Relaxed structures from a DFT study of interstitial Pt in GaN (P63mc)

They can include metastable forms, forms that only their symmetry keeps from distorting, and reference structures, such as a clean host or a free molecule. Many lattices were held, and may come from another functional. Learned potentials proposed many of the starting structures, and made any amorphous part.

A supercell with the defect (78 Ga, 78 N and 1 Pt atoms, charge +2), relaxed in r2SCAN:
157
Lattice="11.1438 -2.7574 5.1846 -1.592 -8.2721 10.3692 6.3679 -5.5148 -10.3692" pbc="T T T"
N 7.955 -6.441 -8.434
Ga 6.367 -7.353 -7.769
N 12.737 -7.358 -5.813
N 6.369 -7.348 -5.821
N 9.548 -7.346 -5.824
N 4.787 -4.592 -5.818
Ga 6.366 -9.186 -5.184
Ga 9.552 -9.18 -5.182
Ga 4.777 -6.438 -5.193
Ga 7.958 -6.431 -5.186
Ga 11.14 -6.435 -5.195
N 6.37 -9.191 -3.231
N 9.566 -9.175 -3.232
N 12.736 -9.192 -3.226
N 15.906 -9.183 -3.18
N 4.777 -6.455 -3.238
N 7.956 -6.43 -3.233
N 11.144 -6.437 -3.245
N 3.163 -3.766 -3.249
N 6.36 -3.672 -3.226
Ga 4.763 -10.082 -2.593
Ga 7.98 -10.071 -2.593
Ga 11.146 -10.104 -2.591
Ga 14.316 -10.11 -2.569
Ga 6.379 -7.363 -2.594
Ga 12.734 -7.355 -2.615
Ga 9.55 -7.345 -2.607
Ga 15.925 -7.341 -2.583
Ga 4.837 -4.667 -2.568
Ga 7.965 -4.601 -2.594
N 12.735 -7.361 -0.656
N 11.12 -4.586 -0.704
N 6.369 -12.873 -0.636
N 4.782 -10.118 -0.645
N 7.961 -10.115 -0.64
N 11.142 -10.111 -0.639
N 14.323 -10.107 -0.625
N 3.194 -7.358 -0.648
N 6.368 -7.356 -0.641
N 9.539 -7.355 -0.649
N 4.771 -4.603 -0.635
N 7.95 -4.594 -0.641
N 3.251 -1.856 -0.513
Ga 11.134 -6.443 -0.08
Ga 14.334 -6.443 -0.073
Ga 4.769 -11.948 0.012
Ga 7.97 -11.949 0.012
Ga 11.151 -11.946 0.002
Ga 14.321 -11.945 0.004
Ga 3.194 -9.197 -0.011
Ga 6.369 -9.197 -0.003
Ga 9.551 -9.197 -0.011
Ga 12.731 -9.197 -0.008
Ga 4.779 -6.451 0.011
Ga 7.951 -6.433 -0.008
Ga 6.364 -3.674 0.004
Ga 1.591 -0.925 -0.015
Ga 3.188 -3.721 0.066
N 12.73 -9.262 1.946
N 3.204 -9.186 1.935
N 6.37 -9.192 1.947
N 9.549 -9.214 1.944
N 11.162 -6.523 1.929
N 1.625 -6.422 1.939
Pt 12.732 -5.003 1.852
N 6.307 -3.666 1.948
N 9.433 -3.662 1.943
N 9.557 -14.699 2.003
N 7.956 -11.96 1.954
N 11.134 -11.967 1.952
N 14.315 -11.956 1.952
N 4.777 -11.949 1.955
N 4.778 -6.434 1.958
N 7.961 -6.432 1.952
N 3.168 -3.682 1.987
Ga 6.363 -12.877 2.589
Ga 9.545 -12.862 2.614
Ga 12.728 -12.871 2.596
Ga 4.783 -10.11 2.59
Ga 7.943 -10.127 2.582
Ga 11.128 -10.15 2.595
Ga 14.337 -10.141 2.592
Ga 3.19 -7.36 2.598
Ga 6.357 -7.363 2.593
Ga 9.487 -7.422 2.61
Ga 1.586 -4.6 2.62
Ga 4.747 -4.604 2.615
Ga 7.841 -4.596 2.599
Ga 3.176 -1.835 2.599
Ga 6.365 -1.838 2.615
Ga 12.73 -7.53 2.69
Ga 10.652 -4.729 2.854
N 6.364 -12.869 4.54
N 12.737 -12.867 4.547
N 1.617 -10.102 4.484
N 4.786 -10.108 4.545
N 7.958 -10.111 4.526
N 11.145 -10.109 4.545
N 6.369 -7.349 4.542
N 9.548 -7.35 4.541
N 7.947 -4.593 4.548
N 14.328 -15.63 4.552
N 9.549 -12.862 4.558
N 3.184 -7.354 4.553
N 12.734 -7.369 4.589
N 1.597 -4.579 4.559
N 4.77 -4.599 4.557
N 11.075 -4.614 4.672
Ga 12.73 -14.704 5.181
Ga 11.144 -11.952 5.18
Ga 4.785 -11.945 5.181
Ga 7.95 -11.945 5.17
Ga 3.194 -9.194 5.166
Ga 6.379 -9.185 5.175
Ga 9.539 -9.2 5.168
Ga 12.751 -9.225 5.197
Ga 1.598 -6.414 5.173
Ga 4.776 -6.435 5.192
Ga 7.948 -6.43 5.196
Ga 6.35 -3.678 5.199
Ga 11.134 -6.48 5.252
Ga 9.485 -3.643 5.272
N 12.739 -14.712 7.129
N 7.942 -11.937 7.119
N 11.146 -11.933 7.137
N 3.3 -9.175 7.131
N 6.423 -9.174 7.127
N 9.544 -9.167 7.103
N 1.629 -6.39 7.132
N 4.787 -6.429 7.142
N 7.962 -6.421 7.14
N 11.14 -6.444 7.173
Ga 9.529 -12.868 7.71
Ga 12.761 -12.868 7.714
Ga 11.149 -10.052 7.687
Ga 4.896 -10.104 7.782
Ga 7.991 -10.107 7.773
Ga 3.202 -7.327 7.789
Ga 6.378 -7.342 7.782
Ga 9.539 -7.346 7.791
Ga 0.003 -7.152 7.823
Ga 2.079 -10.242 8.038
N 11.147 -9.987 9.606
N 4.789 -10.108 9.735
N 7.971 -10.111 9.731
N 3.187 -7.357 9.737
N 6.368 -7.355 9.732
N 9.542 -7.334 9.735
Ga 11.146 -11.839 10.029
Ga 7.954 -11.95 10.348
Ga 6.386 -9.187 10.378
Ga 9.553 -9.169 10.354
Ga 3.248 -9.156 10.456
N 11.151 -11.482 11.968
N 6.358 -9.194 12.327
N 9.518 -9.153 12.313
Ga 7.945 -10.088 12.973
